Relaxed point defects in ZnHgSn2P4 (I-4)

Each is one defect in a periodic cell, named by the atoms that it adds and removes. Nearby atoms may have rearranged, and its site needn't be the most stable one. Unless it was free, the lattice is the bulk crystal's, which may come from another functional.

One P vacancy (Hg6P23Sn12Zn6, charge -3), loosely relaxed in r2SCAN:
47
Lattice="2.8875 -8.6624 -5.7493 2.8875 8.6624 -5.7493 8.6624 -2.8875 5.7493" pbc="T T T"
Zn 5.974 0.002 -11.268
Hg 5.823 -2.902 -8.518
Hg 5.673 2.986 -8.417
P 7.393 -1.413 -7.225
P 4.296 -4.323 -7.094
P 4.243 1.387 -7.093
Zn 2.929 -2.908 -5.753
Zn 8.688 -2.853 -5.802
Sn 5.858 -0.093 -5.774
Zn 2.908 2.884 -5.733
Sn 5.659 -5.993 -5.584
P 7.305 -4.251 -4.476
P 13.04 -4.321 -4.378
P 4.31 -1.526 -4.357
P 10.118 -1.526 -4.411
P 7.318 1.515 -4.437
P 4.333 4.269 -4.405
Sn 4.974 -8.2 -3.402
Sn 11.536 -2.956 -2.911
Sn 5.851 -2.929 -2.935
Hg 8.692 -0.02 -2.9
Sn 5.823 2.87 -2.923
Hg 8.502 -5.828 -2.837
Hg 2.958 0.024 -2.821
P 6.979 -7.388 -1.565
P 4.517 -4.396 -1.359
P 10.158 -4.426 -1.379
P 7.148 -1.412 -1.366
P 10.204 1.404 -1.381
P 4.474 1.46 -1.381
P 7.188 4.377 -1.416
P 10.312 -10.227 -1.279
P 1.398 -1.375 -1.328
Sn 8.673 -8.619 -0.119
Zn 5.954 -5.866 -0.083
Sn 8.689 -2.895 0
Sn 2.97 -2.848 0
Zn 5.703 -0.046 0.011
Sn 8.632 2.85 0.015
P 10.19 -7.151 1.398
P 7.172 -4.384 1.387
P 10.165 -1.368 1.393
P 4.14 -1.159 1.445
P 7.143 1.32 1.394
Sn 8.715 -5.742 2.89
Hg 5.74 -2.696 2.859
Sn 8.665 -0.002 2.922

One P vacancy (Hg6P23Sn12Zn6, charge -1), relaxed in r2SCAN:
47
Lattice="2.8875 -8.6624 -5.7493 2.8875 8.6624 -5.7493 8.6624 -2.8875 5.7493" pbc="T T T"
Sn 8.28 0.274 -8.725
Hg 5.909 -2.883 -8.559
Hg 5.621 3.047 -8.406
P 4.306 -4.234 -7.159
P 7.409 -1.51 -7.072
P 4.294 1.395 -7.089
Zn 2.938 -2.876 -5.81
Sn 11.519 -0.016 -5.778
Zn 8.678 -2.977 -5.716
Sn 5.854 -0.092 -5.727
Zn 2.934 2.873 -5.74
Sn 5.505 -5.971 -5.599
P 7.216 -4.325 -4.44
P 13.066 -4.309 -4.367
P 10.079 -1.555 -4.372
P 4.291 -1.526 -4.356
P 7.302 1.51 -4.387
P 4.341 4.255 -4.39
Hg 8.603 -5.764 -2.876
Sn 5.838 -2.907 -2.921
Sn 11.567 -2.918 -2.893
Hg 8.677 -0.016 -2.87
Hg 3 0.088 -2.859
Sn 5.801 2.859 -2.87
P 10.188 -10.088 -1.435
P 7.133 -7.236 -1.412
P 4.477 -4.352 -1.352
P 10.177 -4.38 -1.386
P 1.43 -1.393 -1.416
P 7.134 -1.392 -1.362
P 10.238 1.381 -1.396
P 7.199 4.367 -1.394
P 4.414 1.483 -1.323
Zn 11.273 5.541 -0.286
Zn 5.863 -5.816 -0.011
Sn 8.689 -2.861 -0.011
Sn 2.94 -2.846 0.037
Zn 5.718 -0.007 -0.011
Sn 8.677 2.847 -0.023
P 10.204 -7.175 1.318
P 7.16 1.37 1.347
P 7.198 -4.379 1.379
P 10.171 -1.349 1.382
P 4.251 -1.229 1.442
Sn 8.706 -5.779 2.842
Hg 5.712 -2.81 2.805
Sn 8.706 0.093 2.853

One P vacancy (Hg6P23Sn12Zn6, charge -2, atomic moments summing to 0.5 μB), relaxed in r2SCAN:
47
Lattice="2.8875 -8.6624 -5.7493 2.8875 8.6624 -5.7493 8.6624 -2.8875 5.7493" pbc="T T T"
Hg 5.877 -2.909 -8.534
Hg 5.576 3.057 -8.441
P 4.297 -4.277 -7.131
P 7.402 -1.487 -7.117
P 4.279 1.399 -7.085
Zn 2.935 -2.88 -5.794
Zn 8.708 -2.916 -5.735
Sn 5.861 -0.088 -5.74
Zn 2.923 2.881 -5.732
Sn 5.574 -5.97 -5.575
P 7.27 -4.279 -4.457
P 13.071 -4.306 -4.356
P 4.297 -1.523 -4.356
P 10.106 -1.531 -4.383
P 7.31 1.515 -4.396
P 4.343 4.258 -4.394
Sn 5.206 -8.394 -3.188
Hg 8.555 -5.796 -2.861
Sn 5.848 -2.916 -2.933
Sn 11.564 -2.926 -2.898
Hg 8.698 -0.007 -2.87
Sn 5.812 2.868 -2.877
Hg 2.982 0.064 -2.838
P 7.02 -7.307 -1.525
P 10.251 -10.17 -1.368
P 4.482 -4.391 -1.391
P 10.166 -4.394 -1.393
P 1.417 -1.356 -1.352
P 7.141 -1.399 -1.367
P 10.231 1.407 -1.378
P 7.204 4.374 -1.393
P 4.438 1.477 -1.336
Sn 8.63 -8.655 -0.11
Zn 5.879 -5.845 -0.061
Sn 2.953 -2.863 0
Sn 8.686 -2.878 -0.009
Zn 5.713 -0.027 0.002
Sn 8.662 2.854 0.015
Zn 11.517 5.698 0.002
P 10.159 -7.138 1.312
P 7.181 -4.394 1.364
P 10.168 -1.36 1.383
P 4.222 -1.239 1.43
P 7.149 1.339 1.38
Hg 5.745 -2.786 2.824
Sn 8.714 -5.737 2.877
Sn 8.685 0.04 2.887

One P vacancy (Hg6P23Sn12Zn6, charge -4, atomic moments summing to 0.6 μB), loosely relaxed in r2SCAN:
47
Lattice="2.8875 -8.6624 -5.7493 2.8875 8.6624 -5.7493 8.6624 -2.8875 5.7493" pbc="T T T"
Zn 5.947 0.036 -11.246
Hg 5.827 -2.904 -8.505
P 7.358 -1.365 -7.212
P 4.278 -4.304 -7.079
P 4.27 1.483 -7.13
Zn 8.651 -2.832 -5.796
Sn 5.791 -0.048 -5.781
Zn 2.888 -2.923 -5.713
Zn 2.917 2.895 -5.742
Sn 5.586 -5.982 -5.512
P 7.27 -4.235 -4.456
P 10.115 -1.523 -4.41
P 7.3 1.522 -4.436
P 4.334 4.279 -4.385
P 13.028 -4.294 -4.349
P 4.291 -1.517 -4.341
Sn 5.002 -8.256 -3.47
Hg 3.157 -6.035 -3.097
Sn 5.819 -2.929 -2.89
Sn 11.546 -2.909 -2.862
Hg 8.696 -0.001 -2.909
Sn 5.813 2.865 -2.899
Hg 8.494 -5.809 -2.82
Hg 2.95 0.034 -2.779
P 6.933 -7.373 -1.584
P 4.429 -4.407 -1.395
P 10.157 -4.416 -1.366
P 7.163 -1.4 -1.372
P 10.194 1.427 -1.371
P 7.175 4.393 -1.4
P 10.298 -10.203 -1.269
P 1.388 -1.369 -1.291
P 4.456 1.483 -1.339
Sn 8.649 -8.583 -0.111
Zn 5.895 -5.827 -0.119
Sn 3.002 -2.855 0.013
Sn 8.682 -2.889 0.009
Zn 5.713 -0.053 0.012
Sn 8.628 2.877 0.029
P 10.199 -7.209 1.435
P 7.192 -4.427 1.365
P 10.161 -1.356 1.4
P 7.138 1.338 1.399
P 4.25 -1.246 1.459
Sn 8.751 -5.759 2.888
Hg 5.804 -2.756 2.854
Sn 8.661 0.012 2.928

One Hg vacancy (Hg5P24Sn12Zn6, charge -2), relaxed in r2SCAN:
47
Lattice="2.8875 -8.6624 -5.7493 2.8875 8.6624 -5.7493 8.6624 -2.8875 5.7493" pbc="T T T"
Hg 5.784 -2.888 -8.608
P 4.43 1.594 -7.277
P 4.258 -4.297 -7.112
P 7.3 -1.472 -7.11
Sn 5.724 0.032 -5.791
Zn 2.98 2.826 -5.826
Zn 2.957 -8.587 -5.673
Sn 5.733 -5.824 -5.702
Zn 8.669 -2.879 -5.739
P 7.251 -4.255 -4.384
P 13.041 -4.238 -4.364
P 4.295 -1.534 -4.388
P 10.096 -1.522 -4.375
P 7.253 1.518 -4.389
P 4.294 4.261 -4.387
P 4.188 -7.137 -4.215
Sn 5.724 -8.628 -2.917
Hg 8.656 -5.763 -2.86
Sn 5.723 -2.949 -2.85
Hg 2.887 -0.031 -2.869
Hg 8.668 -0.001 -2.885
Sn 5.771 2.884 -2.882
Sn 11.603 -2.838 -2.823
P 4.237 -4.491 -1.542
P 10.189 -10.133 -1.358
P 7.13 -7.181 -1.375
P 10.203 -4.376 -1.36
P 1.347 -1.396 -1.353
P 7.134 -1.423 -1.392
P 4.403 1.401 -1.368
P 10.197 1.4 -1.377
P 7.152 4.371 -1.374
Zn 5.696 -5.717 -0.086
Sn 2.928 -2.929 -0.068
Sn 8.701 -8.597 0.04
Sn 8.66 -2.894 -0.009
Zn 5.777 -0.016 -0.001
Sn 8.687 2.893 0
Zn 11.487 -5.845 0.073
P 10.172 -1.37 1.346
P 7.159 -4.413 1.351
P 4.352 -1.374 1.366
P 7.188 1.37 1.371
P 10.239 -7.276 1.527
Sn 8.696 -5.799 2.829
Hg 5.795 -2.864 2.873
Sn 8.682 -0.008 2.866

One Zn vacancy (Hg6P24Sn12Zn5, charge -2), relaxed in r2SCAN:
47
Lattice="2.8875 -8.6624 -5.7493 2.8875 8.6624 -5.7493 8.6624 -2.8875 5.7493" pbc="T T T"
Hg 5.695 -2.807 -8.71
P 7.287 -1.474 -7.156
P 4.254 1.478 -7.153
P 4.274 -4.276 -7.147
Zn 8.671 -2.87 -5.774
Sn 5.764 -0.003 -5.764
Sn 5.74 -5.796 -5.726
Zn 2.891 -2.908 -5.748
Zn 2.888 2.869 -5.745
P 4.227 -7.436 -4.552
P 13.103 -4.128 -4.524
P 7.261 -4.245 -4.396
P 4.268 -1.506 -4.357
P 10.074 -1.514 -4.385
P 7.253 1.515 -4.373
P 4.29 4.259 -4.374
Hg 2.986 -5.878 -2.971
Sn 5.746 -8.617 -2.936
Hg 8.657 -5.775 -2.873
Sn 5.772 -2.896 -2.883
Sn 11.577 -2.942 -2.926
Hg 8.68 -0.005 -2.87
Sn 5.768 2.891 -2.87
Hg 2.79 -0.075 -2.768
P 7.131 -7.177 -1.376
P 4.414 -4.408 -1.394
P 10.179 -4.37 -1.368
P 7.138 -1.408 -1.368
P 4.394 1.403 -1.372
P 10.178 1.402 -1.365
P 7.163 4.369 -1.377
P 10.31 -10.186 -1.23
P 1.256 -1.371 -1.213
Sn 8.69 -8.677 -0.051
Zn 5.797 -5.767 0.017
Sn 2.88 -2.888 -0.042
Sn 8.662 -2.892 0.018
Zn 5.751 -0.009 0.015
Sn 8.694 2.916 0.044
P 10.154 -7.167 1.379
P 7.192 -4.411 1.416
P 4.38 -1.403 1.396
P 10.138 -1.372 1.405
P 7.173 1.369 1.364
Sn 8.728 -5.771 2.917
Sn 8.61 -0.014 2.911
Hg 5.87 -2.801 2.974

One Sn vacancy (Hg6P24Sn11Zn6, charge -4), loosely relaxed in r2SCAN:
47
Lattice="2.8875 -8.6624 -5.7493 2.8875 8.6624 -5.7493 8.6624 -2.8875 5.7493" pbc="T T T"
Zn 5.785 -0.004 -11.448
Hg 5.963 -2.782 -8.468
Sn 8.608 -0.118 -8.542
Hg 5.63 2.773 -8.449
P 4.272 -4.293 -7.122
P 7.167 -1.253 -6.892
P 4.355 1.293 -6.881
Sn 5.784 -5.815 -5.754
Zn 8.576 -2.812 -5.846
Zn 2.938 2.852 -5.846
Sn 5.782 5.752 -5.757
Zn 2.956 -2.832 -5.66
Sn 11.526 0.007 -5.732
Zn 8.585 2.805 -5.66
P 4.509 -1.412 -4.612
P 7.03 1.383 -4.616
P 7.248 -4.261 -4.388
P 10.045 -1.528 -4.382
P 4.266 4.277 -4.363
P 4.304 -7.296 -4.322
P 13.029 -4.24 -4.304
Sn 5.659 -2.857 -2.974
Hg 3.026 -0.167 -3.025
Hg 8.551 0.156 -3.044
Sn 5.866 2.83 -2.991
Hg 8.652 -5.756 -2.86
Sn 11.561 2.879 -2.869
Hg 8.648 5.76 -2.875
Sn 11.595 -2.755 -2.785
P 7.144 -1.423 -1.45
P 10.182 -10.144 -1.365
P 7.134 -7.186 -1.382
P 4.419 -4.389 -1.374
P 10.198 -4.369 -1.376
P 1.391 -1.38 -1.385
P 4.415 1.404 -1.433
P 10.144 1.406 -1.388
P 7.108 4.372 -1.371
Zn 5.8 -0.003 -0.063
Sn 8.649 -2.881 -0.037
Sn 8.68 2.941 0.008
P 4.386 -1.354 1.346
P 10.173 -7.16 1.39
P 7.181 -4.426 1.361
P 10.152 -1.386 1.363
P 7.192 1.372 1.362
Sn 8.688 -0.008 2.867

One Sn vacancy (Hg6P24Sn11Zn6, charge -3, atomic moments summing to 0.6 μB), loosely relaxed in r2SCAN:
47
Lattice="2.8875 -8.6624 -5.7493 2.8875 8.6624 -5.7493 8.6624 -2.8875 5.7493" pbc="T T T"
Zn 5.791 -0.004 -11.458
Sn 8.608 -0.096 -8.551
Hg 5.926 -2.796 -8.488
Hg 5.655 2.794 -8.484
P 4.269 -4.291 -7.119
P 7.168 -1.293 -6.924
P 4.358 1.339 -6.917
Sn 5.791 -5.811 -5.763
Zn 8.588 -2.83 -5.802
Zn 2.924 2.865 -5.783
Sn 11.534 0.005 -5.736
Zn 8.591 2.81 -5.662
Zn 2.96 -2.838 -5.648
P 4.515 -1.398 -4.635
P 7.029 1.401 -4.622
P 7.245 -4.257 -4.383
P 10.051 -1.52 -4.368
P 4.282 4.279 -4.355
P 4.302 -7.288 -4.336
P 13.035 -4.251 -4.326
Sn 5.658 -2.842 -2.971
Hg 3.025 -0.169 -3.033
Hg 8.537 0.144 -3.04
Sn 5.867 2.829 -2.968
Hg 8.652 -5.763 -2.86
Sn 11.559 2.881 -2.858
Hg 8.657 5.761 -2.882
Sn 11.597 -2.8 -2.785
P 10.185 -10.149 -1.368
P 7.137 -7.182 -1.378
P 4.422 -4.383 -1.378
P 10.19 -4.38 -1.367
P 1.398 -1.378 -1.388
P 7.139 -1.416 -1.443
P 4.412 1.395 -1.435
P 10.146 1.384 -1.393
P 7.116 4.386 -1.37
Zn 5.787 -0.003 -0.054
Sn 2.898 -2.904 -0.01
Sn 8.645 -2.881 -0.033
Sn 8.671 2.924 0.011
P 10.167 -7.156 1.392
P 7.182 -4.429 1.361
P 4.382 -1.357 1.357
P 10.147 -1.389 1.37
P 7.181 1.369 1.365
Sn 8.682 -0.002 2.874

One interstitial P atom (Hg6P25Sn12Zn6, charge +1), loosely relaxed in r2SCAN:
49
Lattice="2.8875 -8.6624 -5.7493 2.8875 8.6624 -5.7493 8.6624 -2.8875 5.7493" pbc="T T T"
Zn 5.751 0.055 -11.45
Hg 5.752 -2.894 -8.676
Hg 4.796 2.882 -8.518
P 4.283 -4.324 -7.169
P 7.314 -1.536 -7.211
P 3.928 1.281 -6.941
Sn 5.897 -5.747 -5.853
Sn 5.865 0.044 -5.87
Zn 2.998 -2.88 -5.802
Zn 8.713 -2.871 -5.819
P 7.388 -4.286 -4.453
P 4.37 -1.499 -4.461
P 4.448 -7.242 -4.376
P 13.015 -4.265 -4.395
P 10.064 -1.515 -4.417
P 7.284 1.541 -4.424
P 4.267 4.237 -4.416
Sn 5.914 -8.858 -2.99
Sn 5.913 -2.864 -3.046
Hg 8.632 -5.891 -2.895
Sn 11.421 -3.006 -2.923
Hg 2.94 -0.053 -2.935
Hg 8.685 0.023 -2.922
Sn 5.78 2.884 -2.934
P 4.408 -6.417 -2.301
P 4.603 -4.416 -1.54
P 10.19 -10.173 -1.374
P 7.119 -7.265 -1.432
P 10.132 -4.499 -1.391
P 7.2 -1.423 -1.442
P 1.367 -1.323 -1.361
P 4.454 1.361 -1.445
P 10.178 1.425 -1.41
P 7.15 4.37 -1.432
Sn 8.672 -8.676 -0.059
Sn 2.837 -2.975 -0.145
Sn 8.696 -2.906 -0.054
Zn 5.825 -0.039 -0.079
Zn 5.885 -5.803 0.039
Sn 8.643 2.882 -0.042
Zn 11.404 0.044 0.086
P 4.443 -1.514 1.2
P 10.101 -7.034 1.297
P 7.185 -4.362 1.339
P 7.18 1.326 1.327
P 10.118 -1.41 1.403
Sn 8.629 -5.68 2.87
Hg 5.791 -2.897 2.862
Sn 8.638 -0.03 2.863

One interstitial P atom (Hg6P25Sn12Zn6, charge +3), loosely relaxed in r2SCAN:
49
Lattice="2.8875 -8.6624 -5.7493 2.8875 8.6624 -5.7493 8.6624 -2.8875 5.7493" pbc="T T T"
Hg 5.747 -2.845 -7.631
P 4.387 1.363 -7.232
P 4.06 -4.425 -6.989
P 7.463 -1.33 -6.977
Sn 5.74 -5.841 -5.686
Zn 8.649 2.883 -5.718
Zn 8.702 -2.888 -5.634
Sn 5.817 0.067 -5.642
P 13.004 -4.385 -4.68
P 4.259 4.18 -4.737
P 4.235 -7.329 -4.355
P 7.246 -4.278 -4.368
P 4.318 -1.528 -4.389
P 10.231 -1.606 -4.324
P 7.247 1.625 -4.257
Hg 8.536 -0.254 -3.051
Sn 5.819 -8.628 -2.937
Hg 2.943 -5.725 -2.885
Sn 5.775 -2.904 -2.878
Hg 2.944 0.008 -2.942
Sn 5.609 2.965 -2.853
Hg 8.572 -5.787 -2.81
Sn 11.654 -3.093 -2.832
P 1.42 -1.329 -1.45
P 7.011 4.549 -1.516
P 10.2 -10.112 -1.431
P 10.158 -4.456 -1.36
P 4.429 -4.388 -1.367
P 4.345 1.408 -1.38
P 7.106 -7.201 -1.318
P 7.132 -1.424 -1.346
P 10.314 1.601 -1
Zn 11.536 -0.406 -0.187
Sn 2.93 -2.803 -0.133
Zn 5.727 -0.007 -0.051
Sn 8.259 2.926 -0.146
Sn 8.7 -8.666 -0.014
Sn 8.639 -2.958 -0.011
Zn 11.458 -5.763 0.107
P 10.836 2.104 1.118
P 10.126 -1.452 1.334
P 4.371 -1.374 1.341
P 10.117 -7.165 1.446
P 7.149 -4.439 1.396
P 7.02 1.369 1.368
Sn 8.65 0.018 2.72
Hg 5.837 -2.826 2.817
Sn 8.68 -5.734 2.905
Zn 8.715 -2.846 5.63

One interstitial P atom (Hg6P25Sn12Zn6, charge -1), loosely relaxed in r2SCAN:
49
Lattice="2.8875 -8.6624 -5.7493 2.8875 8.6624 -5.7493 8.6624 -2.8875 5.7493" pbc="T T T"
P 4.844 -0.969 -9.573
Hg 6.311 -2.857 -8.274
P 4.368 1.703 -6.875
P 7.578 -1.377 -6.807
Sn 5.519 -5.618 -5.958
Zn 2.946 -8.66 -5.715
Sn 5.802 0.018 -5.657
Zn 8.659 2.866 -5.729
Sn 5.728 5.695 -5.742
Zn 8.808 -3.057 -5.554
Zn 2.817 2.922 -5.582
P 4.378 -7.304 -4.372
P 7.207 -4.335 -4.424
P 4.255 -1.571 -4.438
P 10.167 -1.548 -4.341
P 7.295 1.512 -4.296
P 4.263 4.251 -4.273
P 11.87 -5.245 -3.75
Hg 2.958 -5.814 -2.914
Hg 8.643 -5.768 -2.943
Sn 5.772 -2.946 -2.938
Hg 2.898 -0.059 -2.893
Hg 8.649 -0.131 -2.888
Sn 5.808 -8.646 -2.843
Sn 5.731 2.801 -2.825
Hg 8.662 5.704 -2.786
Sn 11.687 -2.6 -2.662
P 12.576 -6.652 -2.103
P 10.097 -4.205 -1.453
P 7.193 -7.151 -1.353
P 4.419 -4.388 -1.363
P 1.346 -1.452 -1.366
P 7.047 -1.431 -1.395
P 10.246 1.259 -1.447
P 10.195 -10.177 -1.327
P 4.288 1.383 -1.347
P 7.155 4.248 -1.331
Zn 11.45 -5.684 -0.187
Zn 5.503 -0.206 -0.094
Sn 8.435 2.429 -0.15
Sn 8.681 -8.656 0.006
Sn 8.58 -2.881 0.016
P 10.227 -7.138 1.313
P 6.835 1.094 1.277
P 7.154 -4.437 1.41
P 4.291 -1.512 1.44
P 10.071 -1.405 1.408
Sn 8.687 -5.828 2.84
Sn 8.497 -0.031 2.773

One interstitial P atom (Hg6P25Sn12Zn6, charge -3), loosely relaxed in r2SCAN:
49
Lattice="2.8875 -8.6624 -5.7493 2.8875 8.6624 -5.7493 8.6624 -2.8875 5.7493" pbc="T T T"
Zn 5.775 -0.084 -11.37
Hg 5.94 -2.542 -8.596
Sn 8.698 -0.044 -8.558
P 3.652 2.379 -7.262
P 4.391 -4.273 -7.234
P 7.374 -1.384 -6.924
Sn 5.572 0.245 -6
Zn 3.07 -2.794 -5.914
Sn 5.762 -5.769 -5.725
Zn 8.708 -2.889 -5.719
Zn 8.642 2.844 -5.684
Sn 5.733 5.66 -5.714
Zn 2.678 3.023 -5.119
P 12.998 -4.349 -4.414
P 4.388 -1.49 -4.42
P 10.101 -1.532 -4.385
P 7.177 1.529 -4.4
P 4.3 -7.327 -4.308
P 7.274 -4.253 -4.347
P 4.363 4.295 -4.131
Hg 8.575 -0.031 -3.021
Hg 2.897 -5.726 -2.886
Sn 5.778 -2.882 -2.876
Sn 11.78 -2.675 -2.853
Hg 3.056 -0.123 -2.784
Hg 8.696 -5.634 -2.724
Sn 5.88 2.917 -2.747
Hg 8.707 5.647 -2.721
P 10.769 1.046 -1.931
P 10.299 -4.206 -1.396
P 10.213 -10.197 -1.271
P 7.154 -7.146 -1.337
P 4.443 -4.391 -1.344
P 1.416 -1.431 -1.343
P 7.137 -1.405 -1.345
P 4.436 1.4 -1.273
P 7.197 4.326 -1.167
Sn 7.993 1.931 -0.579
P 10.372 2.196 -0.059
Sn 8.671 -8.662 0
Sn 8.682 -2.877 -0.005
Zn 5.667 -0.141 0.138
P 10.366 -7.112 1.104
P 7.223 -4.42 1.37
P 4.328 -1.539 1.466
P 10.069 -1.506 1.602
P 6.922 1.234 1.62
Sn 8.954 -5.733 2.62
Sn 8.597 0.001 2.966

One interstitial P atom (Hg6P25Sn12Zn6, charge +2, atomic moments summing to 0.5 μB), loosely relaxed in r2SCAN:
49
Lattice="2.8875 -8.6624 -5.7493 2.8875 8.6624 -5.7493 8.6624 -2.8875 5.7493" pbc="T T T"
Hg 5.76 -2.824 -7.853
P 4.36 1.382 -7.214
P 4.103 -4.385 -7.015
P 7.442 -1.344 -6.998
Sn 5.744 -5.817 -5.7
Sn 5.814 0.055 -5.654
Zn 8.636 2.884 -5.723
Zn 8.695 -2.865 -5.643
P 13.076 -4.408 -4.563
P 4.27 4.222 -4.615
P 4.244 -7.324 -4.37
P 7.25 -4.268 -4.371
P 4.31 -1.525 -4.384
P 10.17 -1.554 -4.306
P 7.26 1.596 -4.259
Sn 5.814 -8.631 -2.933
Hg 2.923 -5.741 -2.888
Sn 11.61 -3.043 -2.858
Sn 5.779 -2.897 -2.881
Hg 8.656 -0.091 -2.873
Hg 2.907 -0.023 -2.915
Sn 11.538 2.881 -2.868
Hg 8.582 -5.778 -2.81
Sn 5.65 2.909 -2.835
P 7.022 4.52 -1.48
P 10.204 -10.124 -1.424
P 4.423 -4.388 -1.38
P 10.158 -4.43 -1.359
P 1.38 -1.378 -1.437
P 7.131 -1.417 -1.355
P 4.338 1.386 -1.368
P 7.108 -7.195 -1.328
P 10.193 1.49 -1.202
Sn 2.915 -2.833 -0.109
Zn 11.566 -0.354 -0.121
Sn 8.329 2.943 -0.102
Sn 8.687 -8.678 -0.016
Sn 8.627 -2.946 -0.013
Zn 5.729 -0.023 -0.033
Zn 11.478 -5.759 0.084
P 10.863 2.074 0.988
P 4.367 -1.388 1.349
P 10.12 -1.449 1.344
P 10.125 -7.166 1.412
P 7.148 -4.44 1.386
P 7.033 1.375 1.366
Sn 8.656 0.031 2.742
Hg 5.831 -2.851 2.837
Zn 8.688 -2.878 5.662

One interstitial P atom (Hg6P25Sn12Zn6, charge -2, atomic moments summing to 0.5 μB), loosely relaxed in r2SCAN:
49
Lattice="2.8875 -8.6624 -5.7493 2.8875 8.6624 -5.7493 8.6624 -2.8875 5.7493" pbc="T T T"
Zn 5.828 -0.011 -11.439
P 4.827 -0.981 -9.553
Sn 8.713 -0.023 -8.585
Hg 6.313 -2.872 -8.271
P 4.304 1.798 -6.893
P 7.634 -1.437 -6.81
Sn 5.519 -5.618 -5.941
Sn 5.789 0.024 -5.781
Zn 8.643 2.843 -5.703
Sn 5.721 5.685 -5.746
Zn 8.811 -3.057 -5.538
Zn 2.788 2.938 -5.548
P 4.388 -7.319 -4.352
P 7.207 -4.33 -4.404
P 4.277 -1.563 -4.444
P 10.163 -1.552 -4.332
P 7.261 1.491 -4.307
P 4.26 4.245 -4.273
P 11.843 -5.257 -3.797
Hg 2.952 -5.801 -2.925
Hg 8.639 -5.767 -2.922
Sn 5.766 -2.935 -2.929
Hg 2.928 -0.062 -2.891
Hg 8.651 -0.103 -2.893
Sn 5.75 2.821 -2.821
Hg 8.66 5.709 -2.795
Sn 11.687 -2.575 -2.651
P 12.564 -6.63 -2.134
P 10.107 -4.199 -1.454
P 4.427 -4.399 -1.354
P 1.346 -1.447 -1.366
P 7.061 -1.429 -1.391
P 10.304 1.231 -1.449
P 10.197 -10.191 -1.31
P 7.179 -7.16 -1.34
P 4.301 1.402 -1.343
P 7.118 4.316 -1.327
Zn 11.48 -5.671 -0.189
Sn 8.384 2.395 -0.224
Zn 5.519 -0.189 -0.093
Sn 8.677 -8.664 0.01
Sn 8.585 -2.886 0.024
P 10.244 -7.127 1.276
P 6.821 1.089 1.326
P 7.163 -4.454 1.42
P 4.305 -1.516 1.409
P 10.063 -1.406 1.431
Sn 8.712 -5.853 2.842
Sn 8.49 -0.032 2.797

One interstitial Hg atom (Hg7P24Sn12Zn6, charge +2), relaxed in r2SCAN:
49
Lattice="2.8875 -8.6624 -5.7493 2.8875 8.6624 -5.7493 8.6624 -2.8875 5.7493" pbc="T T T"
Hg 7.102 -2.86 -8.682
Hg 4.34 -2.946 -8.55
P 4.213 1.552 -7.155
P 7.485 -1.258 -6.977
P 3.938 -4.589 -6.899
Sn 5.85 -5.836 -5.775
Sn 5.652 0.031 -5.768
Zn 8.713 -2.913 -5.72
P 4.41 4.093 -4.595
P 12.853 -4.153 -4.51
P 7.28 1.443 -4.454
P 4.312 -7.296 -4.388
P 7.291 -4.273 -4.43
P 4.265 -1.569 -4.417
P 10.014 -1.47 -4.397
Sn 5.801 2.745 -2.951
Sn 5.898 -8.553 -2.924
Hg 2.898 -5.778 -2.911
Hg 8.721 -5.754 -2.912
Sn 5.799 -2.917 -2.947
Sn 11.455 -2.775 -2.884
Hg 2.849 -0.066 -2.925
Hg 8.597 -0.031 -2.882
Sn 11.483 2.853 -2.88
Hg 8.601 5.693 -2.914
P 4.476 -4.434 -1.461
P 4.381 1.321 -1.453
P 7.039 4.334 -1.455
P 7.239 -7.123 -1.391
P 10.169 -4.347 -1.399
P 1.363 -1.461 -1.411
P 7.111 -1.43 -1.41
P 10.083 1.395 -1.403
P 10.087 -10.303 -1.349
Sn 2.987 -2.917 -0.16
Zn 5.745 -0.045 -0.051
Zn 11.373 -0.03 -0.05
Sn 8.523 2.851 -0.097
Sn 8.66 -8.684 -0.023
Zn 5.793 -5.813 -0.035
Sn 8.601 -2.923 -0.032
Zn 0.097 -0.025 -0.031
Zn 11.397 -5.747 0.082
P 4.377 -1.402 1.339
P 7.118 1.309 1.349
P 10.087 -7.176 1.409
P 7.141 -4.443 1.354
P 10.1 -1.435 1.356
Sn 8.507 -0.2 2.835

One interstitial Hg atom (Hg7P24Sn12Zn6, charge +1, atomic moments summing to 0.5 μB), relaxed in r2SCAN:
49
Lattice="2.8875 -8.6624 -5.7493 2.8875 8.6624 -5.7493 8.6624 -2.8875 5.7493" pbc="T T T"
Hg 7.098 -2.893 -8.662
Hg 4.321 -2.913 -8.539
P 4.174 1.622 -7.143
P 7.529 -1.29 -6.981
P 3.952 -4.576 -6.896
Sn 5.861 -5.832 -5.77
Sn 5.606 -0.011 -5.845
Sn 11.54 -0.032 -5.778
Zn 8.677 2.82 -5.777
Zn 8.71 -2.927 -5.716
P 4.402 4.087 -4.603
P 12.826 -4.143 -4.504
P 7.238 1.412 -4.489
P 4.329 -7.311 -4.379
P 7.294 -4.27 -4.4
P 4.248 -1.562 -4.367
P 10.001 -1.472 -4.402
Sn 5.806 2.744 -2.971
Sn 5.918 -8.592 -2.93
Hg 2.901 -5.781 -2.919
Hg 8.755 -5.751 -2.907
Sn 5.793 -2.908 -2.927
Sn 11.462 -2.741 -2.875
Hg 2.835 -0.041 -2.898
Hg 8.59 -0.011 -2.903
Sn 11.492 2.834 -2.881
Hg 8.607 5.709 -2.929
P 4.484 -4.448 -1.453
P 7.003 4.38 -1.486
P 7.242 -7.13 -1.403
P 10.2 -4.339 -1.39
P 1.352 -1.468 -1.399
P 7.13 -1.428 -1.403
P 4.4 1.328 -1.447
P 10.092 1.384 -1.409
P 10.097 -10.322 -1.327
Sn 2.987 -2.926 -0.164
Zn 5.772 -0.031 -0.059
Sn 8.504 2.866 -0.146
Sn 8.608 -2.93 -0.03
Zn 0.092 -0.049 0.001
Zn 11.348 -0.015 -0.036
Zn 11.422 -5.745 0.094
P 4.398 -1.398 1.296
P 7.141 1.316 1.344
P 10.092 -7.181 1.389
P 7.144 -4.457 1.357
P 10.083 -1.424 1.372
Sn 8.493 -0.186 2.859
